Relaxed crystal structures

Ag8In3 (C2/m), relaxed in r2SCAN:
{"group": "C2/m", "cell": {"a": 9.337, "b": 4.2, "c": 10.747, "beta": 105.26}, "sites": [["Ag", "4i", 0.1781, 0, 0.272], ["Ag", "4i", 0.2753, 0, 0.9113], ["Ag", "4i", 0.3649, 0, 0.5467], ["Ag", "4i", 0.453, 0, 0.1817], ["In", "2a", 0, 0, 0], ["In", "4i", 0.0983, 0, 0.6417]]}

Y3Ag2In (P-3m1), relaxed in r2SCAN:
{"group": "P-3m1", "cell": {"a": 5.179, "c": 6.401}, "sites": [["In", "1a", 0, 0, 0], ["Ag", "2d", "1/3", "2/3", 0.3099], ["Y", "1b", 0, 0, 0.5], ["Y", "2d", "1/3", "2/3", 0.8142]]}

Y2Ag2In (P4/mbm), relaxed in r2SCAN:
{"group": "P4/mbm", "cell": {"a": 7.813, "c": 3.903}, "sites": [["In", "2a", 0, 0, 0], ["Ag", "4g", 0.3734, 0.8734, 0], ["Y", "4h", 0.1722, 0.6722, 0.5]]}

ThAg2In (Fm-3m), relaxed in r2SCAN:
{"group": "Fm-3m", "cell": {"a": 7.142}, "sites": [["Th", "4a", 0, 0, 0], ["In", "4b", 0.5, 0.5, 0.5], ["Ag", "8c", 0.25, 0.25, 0.25]]}

LaAg2In (Fm-3m), relaxed in PBEsol:
{"group": "Fm-3m", "cell": {"a": 7.108}, "sites": [["La", "4a", 0, 0, 0], ["In", "4b", 0.5, 0.5, 0.5], ["Ag", "8c", 0.25, 0.25, 0.25]]}

SmAg2In (Fm-3m), relaxed in r2SCAN:
{"group": "Fm-3m", "cell": {"a": 7.023}, "sites": [["Sm", "4a", 0, 0, 0], ["In", "4b", 0.5, 0.5, 0.5], ["Ag", "8c", 0.25, 0.25, 0.25]]}

NdAg2In (Fm-3m), relaxed in r2SCAN:
{"group": "Fm-3m", "cell": {"a": 7.086}, "sites": [["Nd", "4a", 0, 0, 0], ["In", "4b", 0.5, 0.5, 0.5], ["Ag", "8c", 0.25, 0.25, 0.25]]}

Sm5Ag8In3 (Pm-3m), relaxed in r2SCAN:
{"group": "Pm-3m", "cell": {"a": 7.133}, "sites": [["Sm", "1a", 0, 0, 0], ["Sm", "1b", 0.5, 0.5, 0.5], ["Sm", "3d", 0.5, 0, 0], ["In", "3c", 0, 0.5, 0.5], ["Ag", "8g", 0.2532, 0.2532, 0.2532]]}

Sm4LuAg8In3 (Pm-3m), relaxed in r2SCAN:
{"group": "Pm-3m", "cell": {"a": 7.093}, "sites": [["Lu", "1a", 0, 0, 0], ["Sm", "1b", 0.5, 0.5, 0.5], ["Sm", "3d", 0.5, 0, 0], ["In", "3c", 0, 0.5, 0.5], ["Ag", "8g", 0.2496, 0.2496, 0.2496]]}

Sm5Ag11In4 (I4/m), relaxed in r2SCAN:
{"group": "I4/m", "cell": {"a": 11.136, "c": 6.951}, "sites": [["Ag", "2a", 0, 0, 0], ["In", "8h", 0.2031, 0.3999, 0], ["Sm", "2b", 0, 0, 0.5], ["Sm", "8h", 0.6939, 0.8931, 0], ["Ag", "4d", 0, 0.5, 0.25], ["Ag", "16i", 0.1964, 0.905, 0.2336]]}
